Relaxed crystal structures

NiCu6H2 (R-3m), relaxed in r2SCAN:
{"group": "R-3m", "cell": {"a": 2.567, "c": 44.303}, "sites": [["Ni", "3a", 0, 0, 0], ["Cu", "6c", 0, 0, 0.1436], ["Cu", "6c", 0, 0, 0.2818], ["Cu", "6c", 0, 0, 0.4308], ["H", "6c", 0, 0, 0.3533]]}

CoCu7Be8 (Pm-3m), relaxed in r2SCAN:
{"group": "Pm-3m", "cell": {"a": 5.33}, "sites": [["Co", "1a", 0, 0, 0], ["Cu", "1b", 0.5, 0.5, 0.5], ["Cu", "3c", 0, 0.5, 0.5], ["Cu", "3d", 0.5, 0, 0], ["Be", "8g", 0.2446, 0.2446, 0.2446]]}

RhCu7Be8 (Pm-3m), relaxed in r2SCAN:
{"group": "Pm-3m", "cell": {"a": 5.378}, "sites": [["Rh", "1a", 0, 0, 0], ["Cu", "1b", 0.5, 0.5, 0.5], ["Cu", "3c", 0, 0.5, 0.5], ["Cu", "3d", 0.5, 0, 0], ["Be", "8g", 0.251, 0.251, 0.251]]}

MgNiCu4H4 (Cmmm), relaxed in r2SCAN:
{"group": "Cmmm", "cell": {"a": 3.949, "b": 10.797, "c": 3.889}, "sites": [["Ni", "2a", 0, 0, 0], ["Mg", "2c", 0.5, 0, 0.5], ["H", "2b", 0.5, 0, 0], ["H", "2d", 0, 0, 0.5], ["H", "4i", 0, 0.1528, 0], ["Cu", "4i", 0, 0.3293, 0], ["Cu", "4j", 0, 0.1758, 0.5]]}

MgNiCu4 (Cmmm), relaxed in r2SCAN:
{"group": "Cmmm", "cell": {"a": 3.601, "b": 10.999, "c": 3.66}, "sites": [["Ni", "2a", 0, 0, 0], ["Mg", "2c", 0.5, 0, 0.5], ["Cu", "4i", 0, 0.3291, 0], ["Cu", "4j", 0, 0.17, 0.5]]}

MoCu4Be7 (P3m1), relaxed in r2SCAN:
{"group": "P3m1", "cell": {"a": 4.336, "c": 7.154}, "sites": [["Mo", "1b", "1/3", "2/3", 0.062], ["Cu", "1b", "1/3", "2/3", 0.4404], ["Cu", "1c", "2/3", "1/3", 0.5606], ["Cu", "1c", "2/3", "1/3", 0.9277], ["Cu", "1a", 0, 0, 0.5049], ["Be", "1a", 0, 0, 0.0002], ["Be", "3d", 0.8332, 0.1668, 0.2446], ["Be", "3d", 0.171, 0.829, 0.7536]]}

MoCu3Be8 (P3m1), relaxed in r2SCAN:
{"group": "P3m1", "cell": {"a": 4.274, "c": 7.094}, "sites": [["Mo", "1b", "1/3", "2/3", 0.062], ["Cu", "1b", "1/3", "2/3", 0.4467], ["Cu", "1c", "2/3", "1/3", 0.5586], ["Cu", "1c", "2/3", "1/3", 0.9255], ["Be", "1a", 0, 0, 0.5107], ["Be", "1a", 0, 0, 0.0064], ["Be", "3d", 0.834, 0.166, 0.2566], ["Be", "3d", 0.1697, 0.8303, 0.7505]]}

HfCu2Be3 (P6/mmm), relaxed in r2SCAN:
{"group": "P6/mmm", "cell": {"a": 4.61, "c": 3.739}, "sites": [["Hf", "1a", 0, 0, 0], ["Cu", "2c", "1/3", "2/3", 0], ["Be", "3g", 0.5, 0, 0.5]]}

TiCu2Be3 (P6/mmm), relaxed in PBEsol:
{"group": "P6/mmm", "cell": {"a": 4.459, "c": 3.707}, "sites": [["Ti", "1a", 0, 0, 0], ["Cu", "2c", "1/3", "2/3", 0], ["Be", "3g", 0.5, 0, 0.5]]}

ZrCu2Be3 (R3m), relaxed in r2SCAN:
{"group": "R3m", "cell": {"a": 4.522, "c": 11.922}, "sites": [["Zr", "3a", 0, 0, 0.125], ["Cu", "3a", 0, 0, 0.8958], ["Cu", "3a", 0, 0, 0.4948], ["Be", "9b", 0.4959, 0.5041, -0.0104]]}
